Relaxed surfaces of Ca2TeSe (Pmmn)

Miller indices refer to the conventional cell with roughly a = 4.3 Å, b = 6.1 Å, c = 8.7 Å. A slab's termination, or an adsorbate's site, needn't be the most stable one. Unless it was free, the lattice is the bulk crystal's, which may come from another functional.

A (010) slab (12 Ca, 6 Se and 6 Te atoms), relaxed in r2SCAN+rVV10:
24
Lattice="4.3148 0 0 0 8.6881 0 0 0 30.4086" pbc="T T F"
Te 3.236 7.59 7.324
Ca 1.079 1.216 7.573
Se 3.236 3.279 7.603
Ca 1.079 5.313 7.697
Ca 3.236 7.482 10.509
Te 1.079 1.089 10.613
Ca 3.236 3.36 10.613
Se 1.079 5.407 10.628
Te 3.236 7.589 13.633
Ca 1.079 1.216 13.693
Se 3.236 3.291 13.674
Ca 1.079 5.321 13.679
Ca 3.236 3.367 16.729
Se 1.079 5.397 16.735
Ca 3.236 7.472 16.716
Te 1.079 1.1 16.776
Se 3.236 3.281 19.78
Ca 1.079 5.328 19.796
Te 3.236 7.599 19.795
Ca 1.079 1.207 19.899
Ca 3.236 3.375 22.712
Se 1.079 5.409 22.805
Ca 3.236 7.472 22.836
Te 1.079 1.098 23.085

A (102) slab (16 Ca, 8 Se and 8 Te atoms), relaxed in r2SCAN+rVV10:
32
Lattice="6.1554 0 0 0 12.2455 0 0 0 24.4017" pbc="T T F"
Te 4.617 3.102 7.386
Te 1.539 6.216 7.463
Ca 1.539 2.979 7.601
Se 1.539 12.236 7.596
Se 4.617 9.261 7.682
Ca 4.617 12.187 7.651
Ca 4.617 6.299 7.785
Ca 1.539 9.326 7.811
Ca 1.539 12.207 10.55
Ca 4.617 9.176 10.601
Te 4.617 0.077 10.703
Te 1.539 3.152 10.673
Ca 4.617 3.239 10.664
Se 4.617 6.215 10.713
Ca 1.539 6.289 10.693
Se 1.539 9.225 10.714
Te 1.539 0.089 13.698
Se 4.617 3.186 13.688
Ca 4.617 6.122 13.709
Se 1.539 6.196 13.689
Ca 1.539 9.172 13.738
Te 4.617 9.259 13.728
Ca 1.539 3.235 13.801
Ca 4.617 0.204 13.852
Ca 4.617 3.085 16.591
Ca 1.539 6.112 16.616
Se 1.539 3.15 16.72
Ca 1.539 0.224 16.751
Se 4.617 0.175 16.806
Ca 4.617 9.432 16.801
Te 4.617 6.195 16.939
Te 1.539 9.309 17.016

A (101) slab (12 Ca, 6 Se and 6 Te atoms), relaxed in r2SCAN+rVV10:
24
Lattice="6.1554 0 0 0 9.7005 0 0 0 25.7721" pbc="T T F"
Te 4.617 5.163 7.282
Ca 1.539 4.919 7.628
Se 1.539 2.297 8.598
Ca 4.617 2.333 8.618
Se 4.617 9.321 9.592
Ca 1.539 9.409 9.745
Te 1.539 6.363 10.348
Ca 4.617 6.478 10.255
Ca 1.539 3.291 11.404
Te 4.617 3.477 11.461
Ca 4.617 0.454 12.387
Se 1.539 0.536 12.507
Se 4.617 7.35 13.265
Ca 1.539 7.432 13.386
Te 1.539 4.409 14.311
Ca 4.617 4.595 14.368
Te 4.617 1.523 15.424
Ca 1.539 1.408 15.517
Ca 4.617 8.177 16.027
Se 1.539 8.265 16.18
Ca 1.539 5.552 17.154
Se 4.617 5.589 17.174
Ca 4.617 2.967 18.144
Te 1.539 2.723 18.49
